Relaxed structures from a DFT study of RuCp2 adsorbed on aminated monoclinic HfO2(001), with 3.8 bridging NH2 and 3.8 bridging OH per nm²

They can include metastable forms and reference structures, such as a clean host or a free molecule. Learned potentials proposed many of the starting structures, and made any amorphous part.

A slab (C10H34Hf32N8O64Ru), relaxed in r2SCAN+rVV10 with the first 40 atoms held:
149
Lattice="10.179 0 0 0 10.3684 0 0 0 33" pbc="T T F"
H 4.284 1.05 5.001
H 9.373 1.047 5
H 4.287 6.232 5
H 9.374 6.232 5.001
H 3.098 2.048 5.49
H 8.188 2.046 5.488
H 3.101 7.231 5.486
H 8.187 7.23 5.488
N 3.767 1.36 5.815
N 8.857 1.359 5.814
N 3.769 6.543 5.813
N 8.856 6.543 5.814
O 4.429 3.962 6.258
O 9.518 3.962 6.258
O 4.428 9.146 6.258
O 9.518 9.146 6.258
H 0.518 0.019 6.366
H 5.608 0.019 6.365
H 0.519 5.203 6.365
H 5.607 5.203 6.369
O 1.145 0.739 6.639
O 6.234 0.739 6.64
O 1.146 5.925 6.638
O 6.234 5.923 6.642
Hf 2.993 4.974 7.156
Hf 8.082 4.974 7.157
Hf 2.992 10.159 7.157
Hf 8.082 10.158 7.157
Hf 5.071 2.413 7.383
Hf 10.161 2.412 7.382
Hf 5.071 7.597 7.383
Hf 10.16 7.596 7.383
O 1.775 3.385 7.637
O 6.864 3.384 7.637
O 1.775 8.568 7.637
O 6.864 8.569 7.637
O 3.574 1.24 8.471
O 8.664 1.239 8.471
O 3.574 6.424 8.47
O 8.663 6.423 8.471
O 4.038 3.897 8.775
O 9.129 3.897 8.774
O 4.038 9.082 8.774
O 9.128 9.081 8.774
O 0.783 1.688 9.326
O 5.871 1.692 9.329
O 0.783 6.872 9.327
O 5.87 6.876 9.33
Hf 2.463 2.776 9.658
Hf 7.554 2.776 9.657
Hf 2.464 7.96 9.656
Hf 7.554 7.96 9.657
Hf 4.698 0.223 10.11
Hf 9.787 0.223 10.11
Hf 4.698 5.407 10.11
Hf 9.788 5.406 10.11
O 1.319 4.296 10.374
O 6.411 4.301 10.366
O 1.318 9.482 10.37
O 6.412 9.487 10.366
O 3.127 1.333 11.047
O 8.217 1.332 11.047
O 3.127 6.517 11.048
O 8.218 6.516 11.046
O 3.624 3.84 11.334
O 8.715 3.838 11.332
O 3.624 9.023 11.33
O 8.715 9.023 11.331
O 0.341 0.872 12.013
O 5.426 0.865 12.018
O 5.428 6.049 12.015
O 0.343 6.056 12.014
Hf 2.057 4.949 12.273
Hf 7.146 4.947 12.267
Hf 2.057 10.133 12.268
Hf 7.146 10.134 12.267
Hf 4.286 2.402 12.722
Hf 9.378 2.401 12.724
Hf 4.287 7.584 12.72
Hf 9.379 7.586 12.72
O 0.89 3.472 13.043
O 5.985 3.46 13.027
O 5.989 8.64 13.021
O 0.891 8.655 13.037
O 2.705 1.279 13.612
O 7.799 1.276 13.613
O 2.71 6.462 13.616
O 7.801 6.46 13.607
O 3.188 3.942 13.909
O 8.276 3.938 13.9
O 3.188 9.123 13.898
O 8.279 9.126 13.901
O 4.958 1.821 14.754
O 10.048 1.817 14.76
O 4.964 7.002 14.752
O 10.052 7 14.752
Hf 1.677 2.761 14.995
Hf 6.767 2.756 14.983
Hf 1.68 7.944 14.988
Hf 6.775 7.939 14.973
Hf 3.746 0.217 15.22
Hf 8.836 0.212 15.233
Hf 3.75 5.399 15.238
Hf 8.844 5.392 15.225
O 5.617 4.448 15.673
O 0.522 4.451 15.704
O 0.519 9.635 15.7
O 5.616 9.64 15.656
H 6.242 10.361 15.94
H 1.145 5.173 15.992
H 6.235 5.158 15.987
H 1.14 10.355 15.988
O 2.311 1.227 16.141
O 7.392 1.219 16.14
O 2.3 6.408 16.14
O 7.414 6.41 16.132
N 2.983 3.823 16.565
N 8.066 3.821 16.56
N 2.977 9.018 16.556
N 8.063 9.001 16.558
H 3.657 3.138 16.887
H 8.727 3.127 16.889
H 8.728 8.303 16.871
H 3.663 8.368 16.922
H 5.093 6.864 17.235
H 2.479 4.136 17.386
H 7.527 4.113 17.369
H 2.448 9.339 17.359
H 7.51 9.255 17.369
H 5.535 0.06 18.082
C 5.027 6.617 18.285
H 2.836 6.701 18.707
H 7.176 6.31 18.794
C 6.148 6.331 19.122
C 3.839 6.549 19.076
C 5.422 10.162 19.121
H 3.213 10.303 19.45
H 7.536 9.814 19.776
C 4.194 10.09 19.845
Ru 5.139 8.122 19.858
C 6.484 9.835 20.017
C 5.653 6.085 20.438
C 4.23 6.219 20.41
H 3.565 6.088 21.25
C 4.497 9.717 21.191
H 6.247 5.836 21.304
C 5.913 9.558 21.297
H 3.783 9.585 21.989
H 6.455 9.283 22.188

A slab (C10H34Hf32N8O64Ru), relaxed in r2SCAN+rVV10 with the first 40 atoms held:
149
Lattice="10.179 0 0 0 10.3684 0 0 0 33" pbc="T T F"
H 4.284 1.05 5.001
H 9.373 1.047 5
H 4.287 6.232 5
H 9.374 6.232 5.001
H 3.098 2.048 5.49
H 8.188 2.046 5.488
H 3.101 7.231 5.486
H 8.187 7.23 5.488
N 3.767 1.36 5.815
N 8.857 1.359 5.814
N 3.769 6.543 5.813
N 8.856 6.543 5.814
O 4.429 3.962 6.258
O 9.518 3.962 6.258
O 4.428 9.146 6.258
O 9.518 9.146 6.258
H 0.518 0.019 6.366
H 5.608 0.019 6.365
H 0.519 5.203 6.365
H 5.607 5.203 6.369
O 1.145 0.739 6.639
O 6.234 0.739 6.64
O 1.146 5.925 6.638
O 6.234 5.923 6.642
Hf 2.993 4.974 7.156
Hf 8.082 4.974 7.157
Hf 2.992 10.159 7.157
Hf 8.082 10.158 7.157
Hf 5.071 2.413 7.383
Hf 10.161 2.412 7.382
Hf 5.071 7.597 7.383
Hf 10.16 7.596 7.383
O 1.775 3.385 7.637
O 6.864 3.384 7.637
O 1.775 8.568 7.637
O 6.864 8.569 7.637
O 3.574 1.24 8.471
O 8.664 1.239 8.471
O 3.574 6.424 8.47
O 8.663 6.423 8.471
O 4.038 3.898 8.774
O 9.129 3.897 8.774
O 4.037 9.082 8.776
O 9.128 9.081 8.775
O 0.784 1.687 9.326
O 5.871 1.692 9.33
O 0.783 6.872 9.326
O 5.87 6.877 9.33
Hf 2.464 2.776 9.656
Hf 7.554 2.776 9.657
Hf 2.463 7.96 9.657
Hf 7.554 7.96 9.657
Hf 4.698 0.223 10.111
Hf 9.788 0.222 10.11
Hf 4.698 5.407 10.11
Hf 9.787 5.407 10.11
O 1.318 4.297 10.37
O 6.412 4.304 10.364
O 1.319 9.48 10.374
O 6.411 9.485 10.367
O 3.127 1.333 11.048
O 8.219 1.332 11.045
O 3.128 6.518 11.047
O 8.217 6.517 11.048
O 3.625 3.839 11.329
O 8.715 3.839 11.33
O 3.624 9.024 11.335
O 8.715 9.022 11.332
O 0.343 0.872 12.013
O 5.428 0.864 12.015
O 5.426 6.05 12.018
O 0.342 6.057 12.013
Hf 2.057 4.95 12.267
Hf 7.147 4.95 12.267
Hf 2.057 10.134 12.274
Hf 7.146 10.133 12.267
Hf 4.287 2.4 12.719
Hf 9.38 2.403 12.72
Hf 4.287 7.588 12.723
Hf 9.378 7.586 12.725
O 0.892 3.472 13.037
O 5.991 3.454 13.017
O 5.985 8.646 13.029
O 0.889 8.657 13.044
O 2.71 1.278 13.616
O 7.803 1.277 13.607
O 2.705 6.464 13.612
O 7.799 6.461 13.614
O 3.189 3.94 13.896
O 8.28 3.943 13.9
O 3.188 9.127 13.909
O 8.276 9.123 13.901
O 4.965 1.818 14.751
O 10.053 1.816 14.752
O 4.957 7.009 14.755
O 10.048 7.001 14.761
Hf 1.681 2.76 14.988
Hf 6.777 2.755 14.97
Hf 1.677 7.947 14.996
Hf 6.767 7.943 14.984
Hf 3.75 0.216 15.238
Hf 8.845 0.209 15.225
Hf 3.746 5.403 15.219
Hf 8.836 5.397 15.234
O 5.617 4.457 15.645
O 0.518 4.45 15.7
O 0.524 9.637 15.706
O 5.617 9.635 15.678
H 6.243 5.176 15.931
H 1.14 5.171 15.989
H 6.237 10.346 15.989
H 1.146 10.358 15.995
O 2.303 1.226 16.141
O 7.415 1.226 16.132
O 2.311 6.413 16.142
O 7.391 6.405 16.14
N 2.977 3.835 16.552
N 8.062 3.817 16.558
N 2.985 9.009 16.566
N 8.066 9.007 16.561
H 8.729 3.12 16.868
H 3.669 3.189 16.913
H 3.658 8.323 16.888
H 8.727 8.312 16.89
H 5.126 1.728 17.252
H 7.507 4.064 17.37
H 2.453 4.153 17.358
H 2.479 9.322 17.387
H 7.531 9.303 17.37
H 5.628 5.362 18.026
C 5.061 1.526 18.311
H 2.868 1.61 18.727
H 7.21 1.244 18.833
C 3.872 1.478 19.102
C 5.475 5.109 19.064
C 6.182 1.274 19.159
H 3.257 5.264 19.313
C 4.223 5.055 19.747
Ru 5.162 3.083 19.839
H 7.565 4.772 19.796
C 6.505 4.798 20.002
C 4.261 1.195 20.447
C 5.685 1.069 20.482
C 4.479 4.711 21.11
H 3.596 1.089 21.289
C 5.89 4.552 21.268
H 6.279 0.853 21.356
H 3.737 4.596 21.885
H 6.401 4.294 22.183

A slab (C10H34Hf32N8O64Ru), relaxed in r2SCAN+rVV10 with the first 40 atoms held:
149
Lattice="10.179 0 0 0 10.3684 0 0 0 33" pbc="T T F"
H 4.284 1.05 5.001
H 9.373 1.047 5
H 4.287 6.232 5
H 9.374 6.232 5.001
H 3.098 2.048 5.49
H 8.188 2.046 5.488
H 3.101 7.231 5.486
H 8.187 7.23 5.488
N 3.767 1.36 5.815
N 8.857 1.359 5.814
N 3.769 6.543 5.813
N 8.856 6.543 5.814
O 4.429 3.962 6.258
O 9.518 3.962 6.258
O 4.428 9.146 6.258
O 9.518 9.146 6.258
H 0.518 0.019 6.366
H 5.608 0.019 6.365
H 0.519 5.203 6.365
H 5.607 5.203 6.369
O 1.145 0.739 6.639
O 6.234 0.739 6.64
O 1.146 5.925 6.638
O 6.234 5.923 6.642
Hf 2.993 4.974 7.156
Hf 8.082 4.974 7.157
Hf 2.992 10.159 7.157
Hf 8.082 10.158 7.157
Hf 5.071 2.413 7.383
Hf 10.161 2.412 7.382
Hf 5.071 7.597 7.383
Hf 10.16 7.596 7.383
O 1.775 3.385 7.637
O 6.864 3.384 7.637
O 1.775 8.568 7.637
O 6.864 8.569 7.637
O 3.574 1.24 8.471
O 8.664 1.239 8.471
O 3.574 6.424 8.47
O 8.663 6.423 8.471
O 4.039 3.897 8.774
O 9.128 3.897 8.774
O 4.038 9.082 8.774
O 9.127 9.081 8.775
O 0.782 1.691 9.328
O 5.873 1.688 9.327
O 0.781 6.875 9.329
O 5.872 6.874 9.327
Hf 2.464 2.776 9.657
Hf 7.554 2.776 9.657
Hf 2.464 7.96 9.657
Hf 7.553 7.96 9.658
Hf 4.698 0.223 10.11
Hf 9.787 0.223 10.11
Hf 4.697 5.407 10.11
Hf 9.787 5.407 10.11
O 1.322 4.303 10.365
O 6.408 4.298 10.369
O 1.321 9.485 10.367
O 6.409 9.481 10.373
O 3.129 1.332 11.045
O 8.217 1.333 11.048
O 3.127 6.517 11.047
O 8.217 6.518 11.047
O 3.625 3.839 11.33
O 8.714 3.839 11.329
O 3.625 9.022 11.332
O 8.713 9.024 11.334
O 0.339 0.865 12.014
O 5.432 0.871 12.013
O 0.336 6.05 12.017
O 5.43 6.056 12.013
Hf 2.056 4.949 12.267
Hf 7.146 4.949 12.267
Hf 2.056 10.132 12.267
Hf 7.146 10.133 12.273
Hf 4.29 2.402 12.72
Hf 9.376 2.4 12.72
Hf 4.287 7.585 12.724
Hf 9.376 7.587 12.723
O 0.899 3.456 13.02
O 5.981 3.471 13.036
O 0.895 8.645 13.028
O 5.979 8.655 13.041
O 2.712 1.276 13.607
O 7.799 1.278 13.616
O 2.709 6.46 13.613
O 7.795 6.463 13.611
O 3.189 3.942 13.9
O 8.278 3.939 13.897
O 3.186 9.122 13.901
O 8.277 9.126 13.908
O 4.962 1.817 14.752
O 10.053 1.817 14.752
O 4.958 7.001 14.759
O 10.047 7.007 14.754
Hf 1.685 2.755 14.973
Hf 6.769 2.76 14.988
Hf 1.677 7.941 14.984
Hf 6.766 7.945 14.994
Hf 3.754 0.209 15.225
Hf 8.839 0.214 15.238
Hf 3.747 5.396 15.233
Hf 8.836 5.401 15.219
O 0.528 4.457 15.652
O 5.608 4.45 15.699
O 0.527 9.633 15.675
O 5.612 9.636 15.703
H 1.153 5.179 15.936
H 6.23 5.171 15.988
H 1.146 10.344 15.989
H 6.234 10.356 15.992
O 2.325 1.227 16.133
O 7.391 1.225 16.141
O 2.303 6.405 16.139
O 7.4 6.411 16.14
N 2.972 3.818 16.558
N 8.065 3.835 16.553
N 2.976 9.007 16.561
N 8.071 9.007 16.564
H 3.638 3.12 16.872
H 8.752 3.185 16.918
H 3.639 8.314 16.89
H 8.745 8.322 16.887
H 0.006 1.687 17.253
H 2.42 4.074 17.369
H 7.538 4.154 17.357
H 2.441 9.303 17.371
H 7.564 9.318 17.385
H 0.345 5.279 18.039
C 10.124 1.463 18.308
H 7.933 1.506 18.729
H 2.101 1.211 18.821
C 1.073 1.218 19.149
C 8.939 1.383 19.1
C 0.248 5.032 19.085
H 8.218 5.126 19.431
H 2.376 4.753 19.727
C 9.207 4.942 19.822
Ru 0.023 2.998 19.857
C 1.326 4.747 19.977
C 9.336 1.085 20.439
C 0.583 0.983 20.47
C 9.531 4.6 21.17
H 1.183 0.764 21.339
H 8.674 0.953 21.281
C 0.773 4.478 21.266
H 8.827 4.462 21.977
H 1.33 4.232 22.157

A slab (C10H34Hf32N8O64Ru), relaxed in r2SCAN+rVV10 with the first 40 atoms held:
149
Lattice="10.179 0 0 0 10.3684 0 0 0 33" pbc="T T F"
H 4.284 1.05 5.001
H 9.373 1.047 5
H 4.287 6.232 5
H 9.374 6.232 5.001
H 3.098 2.048 5.49
H 8.188 2.046 5.488
H 3.101 7.231 5.486
H 8.187 7.23 5.488
N 3.767 1.36 5.815
N 8.857 1.359 5.814
N 3.769 6.543 5.813
N 8.856 6.543 5.814
O 4.429 3.962 6.258
O 9.518 3.962 6.258
O 4.428 9.146 6.258
O 9.518 9.146 6.258
H 0.518 0.019 6.366
H 5.608 0.019 6.365
H 0.519 5.203 6.365
H 5.607 5.203 6.369
O 1.145 0.739 6.639
O 6.234 0.739 6.64
O 1.146 5.925 6.638
O 6.234 5.923 6.642
Hf 2.993 4.974 7.156
Hf 8.082 4.974 7.157
Hf 2.992 10.159 7.157
Hf 8.082 10.158 7.157
Hf 5.071 2.413 7.383
Hf 10.161 2.412 7.382
Hf 5.071 7.597 7.383
Hf 10.16 7.596 7.383
O 1.775 3.385 7.637
O 6.864 3.384 7.637
O 1.775 8.568 7.637
O 6.864 8.569 7.637
O 3.574 1.24 8.471
O 8.664 1.239 8.471
O 3.574 6.424 8.47
O 8.663 6.423 8.471
O 4.038 3.898 8.774
O 9.129 3.897 8.774
O 4.037 9.082 8.776
O 9.128 9.081 8.775
O 0.784 1.688 9.326
O 5.87 1.692 9.33
O 0.783 6.873 9.326
O 5.87 6.878 9.33
Hf 2.464 2.776 9.656
Hf 7.554 2.777 9.657
Hf 2.463 7.96 9.657
Hf 7.554 7.96 9.657
Hf 4.698 0.223 10.111
Hf 9.788 0.223 10.11
Hf 4.698 5.408 10.11
Hf 9.786 5.407 10.11
O 1.318 4.298 10.37
O 6.413 4.306 10.363
O 1.319 9.48 10.374
O 6.411 9.485 10.367
O 3.127 1.334 11.048
O 8.219 1.333 11.045
O 3.128 6.519 11.047
O 8.217 6.518 11.048
O 3.625 3.84 11.328
O 8.715 3.84 11.33
O 3.624 9.025 11.335
O 8.715 9.023 11.332
O 0.343 0.873 12.012
O 5.427 0.864 12.015
O 0.342 6.058 12.013
O 5.425 6.05 12.02
Hf 2.057 4.951 12.266
Hf 7.147 4.951 12.267
Hf 2.057 10.134 12.274
Hf 7.147 10.134 12.267
Hf 4.287 2.401 12.718
Hf 9.381 2.404 12.719
Hf 4.287 7.59 12.723
Hf 9.377 7.587 12.725
O 0.892 3.473 13.037
O 5.994 3.451 13.012
O 5.984 8.649 13.03
O 0.888 8.659 13.045
O 2.71 1.28 13.616
O 7.804 1.278 13.606
O 2.705 6.466 13.612
O 7.798 6.462 13.614
O 3.19 3.942 13.894
O 8.281 3.944 13.899
O 3.188 9.128 13.909
O 8.276 9.124 13.901
O 4.966 1.819 14.751
O 10.054 1.818 14.752
O 4.957 7.013 14.757
O 10.048 7.003 14.762
Hf 1.682 2.762 14.987
Hf 6.778 2.755 14.968
Hf 1.677 7.949 14.997
Hf 6.766 7.947 14.985
Hf 3.751 0.217 15.237
Hf 8.847 0.21 15.225
Hf 3.745 5.406 15.217
Hf 8.835 5.398 15.235
O 5.617 4.458 15.632
O 0.517 4.451 15.7
O 0.525 9.639 15.706
O 5.617 9.64 15.683
H 6.242 5.176 15.923
H 1.139 5.171 15.99
H 1.148 10.36 15.996
H 6.238 10.352 15.991
O 2.307 1.229 16.143
O 7.417 1.227 16.131
O 2.312 6.415 16.143
O 7.39 6.408 16.139
N 2.977 3.837 16.546
N 8.058 3.82 16.558
N 2.986 9.011 16.567
N 8.068 9.008 16.561
H 8.726 3.124 16.869
H 3.674 3.192 16.897
H 3.657 8.325 16.89
H 8.729 8.314 16.89
H 5.186 1.822 17.291
H 2.461 4.15 17.359
H 7.5 4.064 17.371
H 2.478 9.325 17.387
H 7.536 9.309 17.371
H 5.743 5.542 17.965
C 5.12 1.679 18.36
H 2.924 1.751 18.764
H 7.269 1.442 18.904
C 5.535 5.308 18.998
C 3.929 1.651 19.146
H 3.308 5.463 19.135
C 6.239 1.48 19.223
C 4.252 5.269 19.622
Ru 5.193 3.304 19.826
H 7.588 5.004 19.835
C 6.521 5.032 19.993
C 4.314 1.431 20.504
C 5.739 1.325 20.551
C 4.444 4.971 21.005
C 5.847 4.823 21.235
H 3.646 1.353 21.348
H 6.331 1.152 21.437
H 3.667 4.878 21.748
H 6.315 4.597 22.181
